Relaxed structures from a DFT study of the aqueous cleavage of the Ge-Ge bond of Ge(GeH3)2(OH)-GeH3 (a cluster model of germanium) by HF2⁻; 3 further explicit waters

They can include metastable forms and fragments. Learned potentials proposed many of the starting structures.

The reactants' complex (2 F, 4 Ge, 17 H and 4 O atoms, charge -1, singlet), relaxed in B3LYP-D4 in a continuum of water:
27
pbc="F F F"
O 0.386 -0.129 -0.371
Ge -1.418 0.017 -0.756
Ge -2.53 0.21 1.414
Ge -2.062 -2.011 -1.961
Ge -1.537 2.052 -2.094
F 3.214 -1.038 2.491
F 3.827 0.779 1.243
O 1.367 2.035 1.102
O 2.992 0.091 -1.306
O 0.835 -1.934 1.625
H 0.538 -0.818 0.326
H -2.148 1.535 2.107
H -2.1 -0.958 2.329
H -4.063 0.164 1.249
H -3.56 -1.959 -2.325
H -1.243 -2.156 -3.261
H -1.813 -3.256 -1.084
H -2.994 2.3 -2.53
H -0.658 1.923 -3.354
H -1.051 3.262 -1.271
H 3.523 -0.159 1.893
H 0.946 1.323 0.57
H 2.284 1.708 1.212
H 2.033 0.013 -1.103
H 3.38 0.343 -0.442
H 1.689 -1.619 2.006
H 0.163 -1.72 2.29

The products' complex (2 F, 4 Ge, 17 H and 4 O atoms, charge -1, singlet), relaxed in B3LYP-D4 in a continuum of water:
27
pbc="F F F"
O -0.985 -0.65 0.057
Ge -0.325 -0.348 -1.582
Ge 0.389 -2.501 -2.494
Ge 0.997 1.703 -1.816
Ge 1.858 -1.801 1.545
F -1.87 0.083 -2.489
F -1.537 1.552 1.34
O -2.972 2.195 -0.815
O 0.991 2.105 1.854
O -1.817 0.138 3.551
H -1.18 0.192 0.551
H 1.895 -2.668 -2.234
H -0.396 -3.631 -1.806
H 0.117 -2.509 -4.008
H 0.233 2.9 -1.231
H 2.349 1.526 -1.108
H 1.229 1.916 -3.324
H 3.157 -2.31 2.2
H 1.201 -2.951 0.765
H 2.196 -0.65 0.583
H 0.042 1.914 1.643
H -2.699 1.516 -1.457
H -2.447 1.985 -0.004
H 1.482 1.397 1.411
H 0.902 -1.301 2.641
H -1.733 0.683 2.728
H -1.075 -0.483 3.5

An intermediate (2 F, 4 Ge, 17 H and 4 O atoms, charge -1, singlet), relaxed in B3LYP-D4 in a continuum of water:
27
pbc="F F F"
O 1.836 0.225 0.633
Ge 0.564 1.121 1.572
Ge 0.265 3.327 0.55
Ge -1.163 -0.408 2.401
Ge -1.903 0.597 -1.474
F 1.509 1.497 3.095
F 1.583 -1.664 -3.009
O -0.216 -2.774 -1.246
O 1.397 0.482 -2.001
O 1.488 -2.448 0.873
H 1.753 -0.759 0.768
H 0.983 3.371 -0.807
H -1.233 3.616 0.381
H 0.889 4.364 1.506
H -2.33 0.421 2.965
H -1.655 -1.329 1.277
H -0.523 -1.242 3.528
H -2.761 1.036 -0.202
H -2.373 -0.94 -1.408
H -3.014 1.019 -2.546
H 1.518 -0.699 -2.566
H 0.393 -2.455 -1.947
H -0.941 -2.12 -1.244
H 0.409 0.646 -1.922
H 1.67 0.4 -1.044
H 0.812 -2.6 0.164
H 1.045 -2.682 1.702

An intermediate (2 F, 4 Ge, 17 H and 4 O atoms, charge -1, singlet), relaxed in B3LYP-D4 in a continuum of water:
27
pbc="F F F"
O 0.359 1.086 -2.185
Ge 0.354 0.571 0.037
Ge 0.726 -1.76 -0.588
Ge 2.285 2.05 0.224
Ge -1.878 1.523 0.288
F 0.403 0.09 1.999
F -1.527 0.043 -3.349
O -1.547 -1.62 2.73
O 2.809 -0.948 2.643
O -2.782 -1.667 -1.879
H 0.266 2.043 -2.311
H 2.143 -2.172 -0.132
H -0.29 -2.673 0.125
H 0.621 -1.974 -2.108
H 3.56 1.33 -0.264
H 2.074 3.307 -0.646
H 2.492 2.485 1.688
H -2.226 2.437 -0.903
H -2.946 0.415 0.393
H -1.923 2.355 1.588
H -0.445 0.654 -2.687
H -0.833 -0.994 2.474
H -1.596 -2.234 1.982
H 1.926 -0.568 2.434
H 3.023 -1.479 1.862
H -2.293 -0.994 -2.436
H -2.753 -1.305 -0.981
